Relaxed structures: Pnma LaYO3(100) on I-42d CuInSe2(110)

2 cells of LaYO3(100) on 2 of CuInSe2(110), with [010] along [1-10]; the film is strained by −1.0% and −3.6% in the plane and +2.0% along its normal. The learned potential PET-MAD placed the film on the substrate, for up to three pairs of terminations. DFT then relaxed up to 6 Å on each side of the interface, with the rest of the substrate held and the rest of the film rigid, and the same atoms of each slab alone.

The interface (22 Cu, 22 In, 24 La, 72 O, 44 Se and 24 Y atoms), relaxed in r2SCAN+rVV10:
208
Lattice="4.7131 6.689 0 -9.4933 6.689 0 0 0 53.76" pbc="T T F"
Se -6.941 7.616 7.048
Se 0.162 7.616 7.048
Se -2.388 4.078 7.215
Se -4.778 10.767 7.215
In -9.012 6.515 7.919
In -1.908 6.515 7.919
Cu -6.826 9.763 7.936
Cu 0.277 9.763 7.936
Cu -6.184 6.815 9.157
Cu 0.919 6.815 9.157
Se -5.91 4.343 9.26
Se 1.193 4.343 9.26
In -1.187 3.265 9.362
In -3.577 9.954 9.362
Se -3.761 7.378 9.492
Se 3.342 7.378 9.492
Se -7.209 7.451 11.261
Se -0.106 7.451 11.261
In -4.744 3.377 11.384
In 2.359 3.377 11.384
Cu -2.399 6.683 11.368
Cu 4.705 6.683 11.368
Se -2.302 4.273 11.518
Se -4.692 10.962 11.518
Se -1.115 0.937 13.309
Se -3.506 7.626 13.309
Cu -1.195 3.345 13.432
In -5.942 6.689 13.432
In 1.161 6.689 13.432
Cu -3.585 10.034 13.432
Se 1.099 4.08 13.556
Se -1.291 10.769 13.556
Se -2.453 4.08 15.355
Se -4.843 10.769 15.355
In 0 0 15.478
Cu -4.747 3.344 15.478
Cu 2.357 3.344 15.478
In -2.39 6.689 15.478
Se -7.057 7.626 15.602
Se 0.046 7.626 15.602
Se -5.862 4.282 17.4
Se 1.241 4.282 17.4
In -1.195 3.345 17.524
Cu -5.942 6.689 17.524
Cu 1.161 6.689 17.524
In -3.585 10.034 17.524
Se -3.648 7.424 17.647
Se 3.455 7.424 17.647
Se -7.199 7.424 19.446
Se -0.096 7.424 19.446
Cu 0 0 19.57
In -4.747 3.344 19.57
In 2.357 3.344 19.57
Cu -2.39 6.689 19.57
Se -2.31 4.282 19.693
Se -4.701 10.971 19.693
Se -1.115 0.937 21.492
Se -3.506 7.626 21.492
Cu -1.195 3.345 21.615
In -5.942 6.689 21.615
In 1.161 6.689 21.615
Cu -3.585 10.034 21.615
Se 1.099 4.08 21.739
Se -1.291 10.769 21.739
Se -2.464 4.07 23.526
Se -4.897 10.777 23.467
Cu -7.159 9.978 23.647
Cu -4.752 3.361 23.661
In -9.482 6.7 23.674
In -2.398 6.682 23.681
Se -7.028 7.599 23.827
Se 0.037 7.651 23.765
Se 1.179 4.347 25.479
Se -5.905 4.375 25.524
In -3.571 9.975 25.538
In -1.201 3.286 25.663
Cu 1.206 6.763 25.659
Cu -5.913 6.798 25.844
Se -3.569 7.396 25.909
Se 3.521 7.389 25.89
In 2.371 3.439 27.555
In -0.216 9.838 27.553
Se 0.125 7.312 27.722
Se -4.629 10.905 27.7
Se -2.411 4.191 27.825
Cu -9.419 6.643 27.907
Cu -2.2 6.744 27.93
Se -7.088 7.51 27.86
O 1.628 4.087 29.38
O -1.003 10.423 29.381
O 3.735 7.107 29.51
O -3.151 7.421 29.509
Y -0.119 5.161 30.329
Y 2.137 8.39 30.315
Y -4.913 8.46 30.324
Y -2.601 11.707 30.337
La 0.887 1.777 30.435
La -3.782 5.189 30.407
O -0.916 3.134 30.749
O -4.337 10.495 30.699
O -5.644 6.402 30.794
O 0.453 7.165 30.849
La 3.35 5.172 30.852
La -1.461 8.429 30.858
O -3.652 3.205 31.66
O -1.883 5.706 31.656
O -8.427 6.481 31.654
O -6.67 8.977 31.669
O 1.037 4.809 32.205
O -1.93 10.705 32.208
O 2.847 7.45 32.255
O -3.767 8.158 32.259
La -1.478 3.491 33.111
La -6.224 6.852 33.12
O -0.862 8.068 33.214
O -5.578 11.397 33.192
Y -0.223 10.131 33.543
Y 2.171 3.437 33.551
Y -2.588 6.775 33.57
La 0.987 6.774 33.629
Y 4.521 6.777 33.571
La -3.748 10.087 33.682
O 0.377 2.196 33.793
O -4.383 5.544 33.812
O -3.14 2.818 34.67
O -1.383 5.293 34.666
O -7.887 6.163 34.67
O -6.13 8.637 34.666
O 1.588 4.494 35.411
O 3.342 6.97 35.414
O -3.159 7.838 35.411
O -1.405 10.314 35.414
La 1.048 1.719 36.245
La -3.699 5.064 36.245
O 0.341 7.224 36.201
O -4.405 10.568 36.201
Y -0.208 5.109 36.593
Y -4.954 8.454 36.593
Y 2.148 8.454 36.592
Y -2.599 11.798 36.592
La 3.282 5.158 36.933
La -1.465 8.502 36.933
O -0.759 2.995 36.981
O -5.505 6.339 36.981
O -3.762 3.253 37.761
O -2.007 5.735 37.765
O -8.509 6.598 37.761
O -6.754 9.08 37.765
O 0.964 4.921 38.52
O 2.725 7.394 38.507
O -3.783 8.265 38.52
O -2.022 10.738 38.507
La -1.447 3.487 39.347
La -6.194 6.831 39.347
O -0.774 8.013 39.298
O -5.521 11.358 39.298
Y 2.166 3.437 39.688
Y -2.58 6.782 39.688
Y 4.524 6.782 39.685
Y -0.223 10.127 39.685
La 1.035 6.734 40.033
La -3.712 10.078 40.033
O 0.358 2.209 40.08
O -4.388 5.553 40.08
O -3.14 2.818 40.866
O -1.383 5.293 40.862
O -7.887 6.163 40.866
O -6.13 8.637 40.862
O 1.588 4.494 41.607
O 3.342 6.97 41.61
O -3.159 7.838 41.607
O -1.405 10.314 41.61
La 1.038 1.723 42.401
La -3.709 5.068 42.401
O 0.355 7.213 42.437
O -4.391 10.558 42.437
Y -0.193 5.089 42.81
Y -4.94 8.433 42.81
Y 2.17 8.445 42.808
Y -2.576 11.79 42.808
O -0.739 2.98 43.234
La 3.251 5.175 43.166
O -5.486 6.324 43.234
La -1.495 8.519 43.166
O -3.797 3.251 43.907
O -2.025 5.755 43.913
O -8.544 6.595 43.907
O -6.772 9.1 43.913
O 1.102 4.893 44.665
O 2.791 7.291 44.663
O -3.645 8.238 44.665
O -1.955 10.636 44.663
O -0.885 8.087 45.614
O -5.631 11.431 45.614
La -1.351 3.413 45.689
La -6.097 6.758 45.689
Y -0.015 0.096 45.804
Y 2.22 3.267 45.805
Y -4.762 3.44 45.804
Y -2.526 6.611 45.805
La 0.944 6.801 46.145
La -3.803 10.146 46.145
O 0.409 2.17 46.323
O -4.337 5.515 46.323
O -3.12 2.324 46.728
O -0.924 5.442 46.73
O -7.867 5.669 46.728
O -5.67 8.787 46.73

The strained slab of Pnma LaYO3(100) alone (24 La, 72 O and 24 Y atoms), relaxed in r2SCAN+rVV10:
120
Lattice="4.7131 6.689 0 -9.4933 6.689 0 0 0 30.24" pbc="T T F"
O 1.623 3.993 6.543
O 3.811 7.099 6.545
O -3.124 7.338 6.543
O -0.936 10.443 6.545
O 0.403 7.177 6.917
O -4.344 10.522 6.917
La 0.96 1.78 7.157
La -3.787 5.125 7.157
Y -0.024 5.111 7.428
Y 2.204 8.275 7.429
Y -4.771 8.456 7.428
Y -2.543 11.619 7.429
O -0.904 3.093 7.583
La 3.384 5.076 7.597
O -5.651 6.438 7.583
La -1.364 8.42 7.597
O -3.622 3.192 8.611
O -1.91 5.621 8.611
O -8.369 6.536 8.611
O -6.657 8.965 8.611
O 0.959 4.902 9.322
O 2.73 7.422 9.325
O -3.787 8.247 9.322
O -2.017 10.767 9.325
O -0.748 7.989 10.046
O -5.495 11.333 10.047
La -1.477 3.497 10.08
La -6.224 6.841 10.08
Y 2.198 3.423 10.459
Y -2.549 6.768 10.459
Y 4.542 6.752 10.457
Y -0.205 10.096 10.457
O 0.384 2.187 10.776
O -4.363 5.532 10.776
La 1.035 6.729 10.847
La -3.711 10.073 10.847
O -1.381 5.289 11.647
O -6.127 8.633 11.647
O -3.137 2.814 11.65
O -7.884 6.159 11.65
O 1.59 4.489 12.392
O 3.345 6.965 12.394
O -3.156 7.834 12.392
O -1.402 10.31 12.394
La 1.051 1.715 13.226
La -3.696 5.059 13.226
O 0.344 7.219 13.181
O -4.403 10.564 13.181
Y -0.205 5.105 13.574
Y -4.952 8.449 13.574
Y 2.15 8.45 13.573
Y -2.596 11.794 13.573
La 3.284 5.153 13.914
La -1.462 8.498 13.914
O -0.756 2.99 13.962
O -5.503 6.335 13.962
O -3.76 3.249 14.741
O -2.005 5.731 14.745
O -8.506 6.593 14.741
O -6.751 9.076 14.745
O 0.966 4.917 15.501
O 2.728 7.39 15.488
O -3.78 8.261 15.501
O -2.019 10.734 15.488
La -1.444 3.482 16.328
La -6.191 6.827 16.328
O -0.771 8.009 16.279
O -5.518 11.353 16.279
Y 2.169 3.433 16.669
Y -2.578 6.778 16.669
Y 4.527 6.778 16.666
Y -0.22 10.123 16.666
La 1.038 6.729 17.014
La -3.709 10.074 17.014
O 0.361 2.204 17.06
O -4.386 5.549 17.06
O -3.137 2.814 17.847
O -1.381 5.289 17.843
O -7.884 6.159 17.847
O -6.127 8.633 17.843
O 1.59 4.489 18.588
O 3.345 6.965 18.591
O -3.156 7.834 18.588
O -1.402 10.31 18.591
La 1.04 1.719 19.381
La -3.706 5.064 19.381
O 0.358 7.209 19.418
O -4.389 10.554 19.418
Y -0.191 5.085 19.791
Y -4.937 8.429 19.791
Y 2.173 8.441 19.789
Y -2.574 11.785 19.789
La 3.254 5.17 20.147
La -1.493 8.515 20.147
O -0.737 2.975 20.215
O -5.483 6.32 20.215
O -3.794 3.247 20.888
O -2.023 5.751 20.893
O -8.541 6.591 20.888
O -6.769 9.096 20.893
O 1.104 4.889 21.646
O 2.794 7.287 21.644
O -3.642 8.233 21.646
O -1.953 10.632 21.644
O -0.882 8.083 22.594
O -5.628 11.427 22.594
La -1.348 3.409 22.669
La -6.095 6.754 22.669
Y -0.013 0.092 22.785
Y 2.223 3.263 22.786
Y -4.759 3.436 22.785
Y -2.524 6.607 22.786
La 0.947 6.797 23.125
La -3.8 10.142 23.125
O 0.412 2.166 23.304
O -4.334 5.51 23.304
O -3.118 2.32 23.709
O -0.921 5.438 23.711
O -7.864 5.665 23.709
O -5.668 8.782 23.711
